Relaxed structures from a DFT study of HCl adsorbed on β-Si3N4(10-10) with 4.5 NH2 and 4.5 NH per nm²

They can include metastable forms and reference structures, such as a clean host or a free molecule. Learned potentials proposed many of the starting structures, and made any amorphous part.

A slab (ClH31N54Si36), relaxed in r2SCAN+rVV10 with the first 48 atoms held:
122
Lattice="11.5584 0 0 -1.5723 11.451 0 0 0 26" pbc="T T F"
H 10.957 0.417 5
H 8.768 2.325 5
H 6.58 4.234 5
H 4.391 6.143 5
H 2.203 8.051 5
H 0.014 9.96 5
H 4.838 0.961 6.159
H 2.649 2.869 6.159
H 0.461 4.778 6.159
H 9.831 6.686 6.159
H 7.642 8.595 6.159
H 5.454 10.504 6.159
Si 10.872 0.317 6.477
Si 8.683 2.225 6.477
Si 6.495 4.134 6.477
Si 4.306 6.042 6.477
Si 2.118 7.951 6.477
Si -0.071 9.859 6.477
N 5.232 0.477 6.955
N 9.247 0.663 6.975
N 3.044 2.386 6.955
N 7.058 2.571 6.975
N 0.855 4.294 6.955
N 4.87 4.48 6.975
N 10.225 6.203 6.955
N 2.681 6.388 6.975
N 8.037 8.111 6.955
N 0.493 8.297 6.975
N 5.848 10.02 6.955
N 9.863 10.205 6.975
N 0.355 1.511 7.179
N 9.725 3.42 7.179
N 7.536 5.328 7.179
N 5.348 7.237 7.179
N 3.159 9.145 7.179
N 0.971 11.054 7.179
Si 1.998 1.187 7.629
Si -0.191 3.095 7.629
Si 9.18 5.003 7.629
Si 6.991 6.912 7.629
Si 4.803 8.82 7.629
Si 2.614 10.729 7.629
Si 6.138 1.516 7.997
Si 3.95 3.425 7.997
Si 1.761 5.333 7.997
Si -0.427 7.242 7.997
Si 8.943 9.15 7.997
Si 6.754 11.059 7.997
N 7.252 0.603 8.943
N 5.061 2.507 8.945
N 2.873 4.416 8.945
N 0.685 6.325 8.945
N 10.055 8.233 8.945
N 7.866 10.142 8.944
N 2.122 1.264 9.358
N -0.064 3.175 9.358
N 9.307 5.084 9.359
N 7.12 6.993 9.358
N 4.93 8.9 9.358
N 2.743 10.812 9.359
Si 3.239 0.342 10.309
Si 1.05 2.25 10.309
Si 10.421 4.16 10.31
Si 8.233 6.068 10.31
Si 6.044 7.976 10.308
Si 3.855 9.887 10.309
Si 7.367 0.723 10.67
Si 5.181 2.632 10.671
Si 2.991 4.54 10.672
Si 0.803 6.449 10.672
Si 10.174 8.358 10.671
Si 7.986 10.266 10.67
N 9.001 0.388 11.144
N 6.813 2.297 11.145
N 4.624 4.205 11.149
N 2.436 6.114 11.149
N 0.247 8.024 11.146
N 9.618 9.932 11.146
N 4.142 1.418 11.297
N 1.948 3.327 11.308
N -0.237 5.235 11.309
N 9.134 7.143 11.309
N 6.947 9.05 11.31
N 4.771 10.947 11.313
N 0.156 1.209 11.37
N 9.527 3.117 11.37
N 7.338 5.025 11.367
N 5.15 6.934 11.366
N 2.959 8.842 11.363
N 0.774 10.753 11.37
Si 10.084 1.541 11.844
Si 7.897 3.45 11.844
Si 5.709 5.36 11.846
Si 3.52 7.27 11.844
Si 1.332 9.177 11.846
Si -0.856 11.086 11.846
H 5.247 10.425 12.041
H 2.323 2.875 12.132
H 0.154 4.772 12.12
H 9.526 6.679 12.119
H 7.348 8.58 12.113
H 4.434 1.026 12.182
N 10.028 1.279 13.554
N 7.847 3.197 13.555
N 5.658 5.109 13.557
N 3.475 7.022 13.556
N 1.283 8.918 13.555
N -0.905 10.831 13.556
H 9.111 1.508 13.929
H 6.934 3.429 13.936
H 4.752 5.375 13.937
H 2.564 7.273 13.933
H 0.368 9.144 13.935
H 9.75 11.089 13.943
H 10.719 1.809 14.072
H 8.545 3.724 14.068
H 6.371 5.621 14.064
H 4.173 7.561 14.058
H 1.975 9.459 14.061
H -0.185 11.329 14.066
Cl 5.573 0.055 14.355
H 5.361 0.43 15.563

A slab (ClH31N54Si36), relaxed in r2SCAN+rVV10 with the first 48 atoms held:
122
Lattice="11.5584 0 0 -1.5723 11.451 0 0 0 26" pbc="T T F"
H 10.957 0.417 5
H 8.768 2.325 5
H 6.58 4.234 5
H 4.391 6.143 5
H 2.203 8.051 5
H 0.014 9.96 5
H 4.838 0.961 6.159
H 2.649 2.869 6.159
H 0.461 4.778 6.159
H 9.831 6.686 6.159
H 7.642 8.595 6.159
H 5.454 10.504 6.159
Si 10.872 0.317 6.477
Si 8.683 2.225 6.477
Si 6.495 4.134 6.477
Si 4.306 6.042 6.477
Si 2.118 7.951 6.477
Si -0.071 9.859 6.477
N 5.232 0.477 6.955
N 9.247 0.663 6.975
N 3.044 2.386 6.955
N 7.058 2.571 6.975
N 0.855 4.294 6.955
N 4.87 4.48 6.975
N 10.225 6.203 6.955
N 2.681 6.388 6.975
N 8.037 8.111 6.955
N 0.493 8.297 6.975
N 5.848 10.02 6.955
N 9.863 10.205 6.975
N 0.355 1.511 7.179
N 9.725 3.42 7.179
N 7.536 5.328 7.179
N 5.348 7.237 7.179
N 3.159 9.145 7.179
N 0.971 11.054 7.179
Si 1.998 1.187 7.629
Si -0.191 3.095 7.629
Si 9.18 5.003 7.629
Si 6.991 6.912 7.629
Si 4.803 8.82 7.629
Si 2.614 10.729 7.629
Si 6.138 1.516 7.997
Si 3.95 3.425 7.997
Si 1.761 5.333 7.997
Si -0.427 7.242 7.997
Si 8.943 9.15 7.997
Si 6.754 11.059 7.997
N 2.881 4.413 8.947
N 0.687 6.314 8.941
N 10.052 8.227 8.942
N 7.871 10.146 8.948
N 7.257 0.607 8.952
N 5.07 2.51 8.952
N 9.287 5.093 9.348
N 2.115 1.281 9.361
N -0.072 3.192 9.351
N 7.104 7.013 9.352
N 4.913 8.914 9.362
N 2.728 10.819 9.362
Si 3.235 0.359 10.32
Si 1.055 2.282 10.31
Si 10.44 4.203 10.294
Si 8.246 6.115 10.293
Si 6.045 8.007 10.311
Si 3.846 9.905 10.321
Si 7.385 0.721 10.68
Si 5.184 2.646 10.678
Si 3.004 4.56 10.673
Si 0.81 6.45 10.666
Si 10.183 8.358 10.667
Si 8.008 10.272 10.675
N 2.456 6.14 11.136
N 0.265 8.031 11.11
N 9.649 9.943 11.141
N 9.027 0.399 11.159
N 6.831 2.308 11.174
N 4.645 4.23 11.154
N 4.163 1.427 11.281
N 9.522 3.157 11.341
N 1.97 3.348 11.281
N 7.33 5.072 11.341
N -0.224 5.25 11.288
N 9.134 7.168 11.295
N 6.956 9.073 11.305
N 4.774 10.968 11.301
N 0.152 1.258 11.387
N 5.149 6.98 11.388
N 2.951 8.887 11.414
N 0.774 10.788 11.414
Si 7.903 3.518 11.732
Si 10.072 1.596 11.838
Si 5.706 5.405 11.839
Si 3.51 7.301 11.856
Si 1.296 9.191 11.855
Si -0.877 11.133 11.859
H 7.287 8.64 12.158
H 5.067 10.563 12.179
H 4.221 1.206 12.264
H 1.728 3.388 12.26
H -0.525 5.326 12.262
H 9.304 6.839 12.25
N 1.024 8.884 13.52
N 9.835 1.565 13.562
N 7.877 3.476 13.555
N 5.72 5.161 13.561
N 3.455 6.997 13.559
N -1.158 11.038 13.564
H 0.405 8.143 13.817
H 8.258 2.573 13.882
H 6.933 3.721 13.889
H 8.534 4.23 13.889
H 2.524 7.059 13.95
H 10.14 0.676 13.951
H 10.364 2.293 14.035
H 4.803 5.356 13.955
H 6.383 5.777 14.029
H -0.926 10.133 13.954
H 0.9 0.29 14.11
H 4.067 7.58 14.118
Cl 9.881 5.778 14.201
H 1.483 9.349 14.285

A slab (ClH31N54Si36), relaxed in r2SCAN+rVV10 with the first 48 atoms held:
122
Lattice="11.5584 0 0 -1.5723 11.451 0 0 0 26" pbc="T T F"
H 10.957 0.417 5
H 8.768 2.325 5
H 6.58 4.234 5
H 4.391 6.143 5
H 2.203 8.051 5
H 0.014 9.96 5
H 4.838 0.961 6.159
H 2.649 2.869 6.159
H 0.461 4.778 6.159
H 9.831 6.686 6.159
H 7.642 8.595 6.159
H 5.454 10.504 6.159
Si 10.872 0.317 6.477
Si 8.683 2.225 6.477
Si 6.495 4.134 6.477
Si 4.306 6.042 6.477
Si 2.118 7.951 6.477
Si -0.071 9.859 6.477
N 5.232 0.477 6.955
N 9.247 0.663 6.975
N 3.044 2.386 6.955
N 7.058 2.571 6.975
N 0.855 4.294 6.955
N 4.87 4.48 6.975
N 10.225 6.203 6.955
N 2.681 6.388 6.975
N 8.037 8.111 6.955
N 0.493 8.297 6.975
N 5.848 10.02 6.955
N 9.863 10.205 6.975
N 0.355 1.511 7.179
N 9.725 3.42 7.179
N 7.536 5.328 7.179
N 5.348 7.237 7.179
N 3.159 9.145 7.179
N 0.971 11.054 7.179
Si 1.998 1.187 7.629
Si -0.191 3.095 7.629
Si 9.18 5.003 7.629
Si 6.991 6.912 7.629
Si 4.803 8.82 7.629
Si 2.614 10.729 7.629
Si 6.138 1.516 7.997
Si 3.95 3.425 7.997
Si 1.761 5.333 7.997
Si -0.427 7.242 7.997
Si 8.943 9.15 7.997
Si 6.754 11.059 7.997
N 7.247 0.594 8.942
N 5.066 2.512 8.948
N 10.063 8.23 8.948
N 7.869 10.132 8.941
N 2.88 4.424 8.952
N 0.693 6.327 8.952
N 4.91 8.912 9.348
N 2.108 1.282 9.361
N -0.077 3.188 9.361
N 9.295 5.098 9.361
N 7.109 7.01 9.351
N 2.727 10.832 9.351
Si 3.24 0.375 10.31
Si 1.042 2.273 10.321
Si 10.416 4.178 10.32
Si 8.237 6.101 10.31
Si 6.063 8.023 10.294
Si 3.869 9.934 10.292
Si 7.379 0.725 10.667
Si 5.203 2.639 10.675
Si 3.01 4.54 10.679
Si 0.809 6.464 10.678
Si 10.186 8.378 10.674
Si 7.993 10.269 10.667
N 9.019 0.4 11.111
N 6.845 2.31 11.142
N 9.639 9.959 11.137
N 4.652 4.218 11.158
N 2.456 6.128 11.173
N 0.269 8.047 11.154
N 4.152 1.439 11.304
N 1.971 3.337 11.297
N -0.215 5.248 11.28
N 5.146 6.977 11.341
N 9.152 7.167 11.283
N 2.953 8.891 11.34
N 6.96 9.068 11.289
N 4.758 10.986 11.293
N 0.147 1.256 11.414
N 9.527 3.158 11.415
N 7.334 5.077 11.388
N 0.772 10.798 11.386
Si 3.527 7.338 11.731
Si 5.695 5.416 11.838
Si 1.329 9.224 11.838
Si 10.051 1.56 11.855
Si 7.876 3.5 11.857
Si -0.865 11.121 11.857
H 4.468 1.018 12.167
H 2.22 2.963 12.201
H -0.219 5.077 12.274
H 8.871 7.244 12.25
H 6.65 9.151 12.261
H 4.921 10.663 12.252
N 9.796 1.242 13.521
N 7.595 3.405 13.562
N 5.457 5.389 13.562
N 3.5 7.298 13.554
N 1.343 8.98 13.561
N -0.913 10.824 13.562
H 9.135 0.539 13.821
H 3.881 6.397 13.883
H 2.554 7.542 13.887
H 4.152 8.056 13.888
H 7.798 2.495 13.956
H 5.761 4.501 13.953
H 5.991 6.117 14.032
H 0.426 9.176 13.956
H 2.008 9.593 14.028
H 9.719 10.931 13.955
H 8.09 4.097 14.113
H -0.279 11.395 14.108
Cl 5.482 9.619 14.203
H 10.227 1.734 14.285

A slab (H30N54Si36), relaxed in r2SCAN+rVV10 with the first 48 atoms held:
120
Lattice="11.5584 0 0 -1.5723 11.451 0 0 0 26" pbc="T T F"
H 10.957 0.417 5
H 8.768 2.325 5
H 6.58 4.234 5
H 4.391 6.143 5
H 2.203 8.051 5
H 0.014 9.96 5
H 4.838 0.961 6.159
H 2.649 2.869 6.159
H 0.461 4.778 6.159
H 9.831 6.686 6.159
H 7.642 8.595 6.159
H 5.454 10.504 6.159
Si 10.872 0.317 6.477
Si 8.683 2.225 6.477
Si 6.495 4.134 6.477
Si 4.306 6.042 6.477
Si 2.118 7.951 6.477
Si -0.071 9.859 6.477
N 5.232 0.477 6.955
N 9.247 0.663 6.975
N 3.044 2.386 6.955
N 7.058 2.571 6.975
N 0.855 4.294 6.955
N 4.87 4.48 6.975
N 10.225 6.203 6.955
N 2.681 6.388 6.975
N 8.037 8.111 6.955
N 0.493 8.297 6.975
N 5.848 10.02 6.955
N 9.863 10.205 6.975
N 0.355 1.511 7.179
N 9.725 3.42 7.179
N 7.536 5.328 7.179
N 5.348 7.237 7.179
N 3.159 9.145 7.179
N 0.971 11.054 7.179
Si 1.998 1.187 7.629
Si -0.191 3.095 7.629
Si 9.18 5.003 7.629
Si 6.991 6.912 7.629
Si 4.803 8.82 7.629
Si 2.614 10.729 7.629
Si 6.138 1.516 7.997
Si 3.95 3.425 7.997
Si 1.761 5.333 7.997
Si -0.427 7.242 7.997
Si 8.943 9.15 7.997
Si 6.754 11.059 7.997
N 7.253 0.6 8.947
N 5.064 2.511 8.948
N 2.874 4.418 8.946
N 0.684 6.322 8.94
N 10.053 8.23 8.943
N 7.87 10.14 8.947
N 2.123 1.272 9.358
N -0.07 3.182 9.358
N 9.298 5.086 9.358
N 7.109 6.995 9.358
N 4.923 8.908 9.358
N 2.739 10.816 9.358
Si 3.239 0.351 10.309
Si 1.043 2.256 10.305
Si 10.405 4.157 10.311
Si 8.218 6.065 10.309
Si 6.038 7.983 10.308
Si 3.855 9.897 10.31
Si 7.377 0.729 10.678
Si 5.194 2.636 10.678
Si 2.993 4.533 10.673
Si 0.795 6.431 10.66
Si 10.167 8.345 10.667
Si 7.993 10.259 10.675
N 2.426 6.108 11.149
N 0.243 8.002 11.132
N 9.012 0.376 11.153
N 6.827 2.303 11.151
N 4.622 4.21 11.158
N 9.632 9.918 11.158
N 0.136 1.217 11.349
N 4.142 1.423 11.309
N 1.949 3.323 11.312
N -0.239 5.224 11.308
N 9.129 7.135 11.304
N 6.948 9.048 11.307
N 4.759 10.964 11.31
N 9.509 3.124 11.367
N 7.315 5.036 11.362
N 5.126 6.952 11.362
N 2.943 8.859 11.373
N 0.763 10.755 11.363
Si 10.061 1.565 11.844
Si 3.497 7.279 11.826
Si 1.298 9.18 11.814
Si -0.877 11.115 11.844
Si 7.889 3.485 11.89
Si 5.697 5.38 11.853
H 4.514 0.971 12.134
H 2.36 2.841 12.103
H 0.163 4.742 12.102
H 9.481 6.681 12.138
H 7.318 8.591 12.131
H 5.138 10.51 12.131
N 3.424 7.009 13.539
N 1.042 8.972 13.516
N 9.881 1.463 13.558
N 7.874 3.444 13.601
N 5.667 5.183 13.564
N -1.051 11.055 13.566
H 0.652 8.096 13.826
H 10.232 0.588 13.933
H 2.496 6.943 13.929
H -0.557 10.254 13.949
H 0.881 0.433 14.024
H 8.264 2.586 13.975
H 6.965 3.645 13.998
H 4.791 5.497 13.967
H 6.437 5.631 14.047
H 10.315 2.225 14.067
H 3.973 7.636 14.113
H 1.708 9.329 14.185
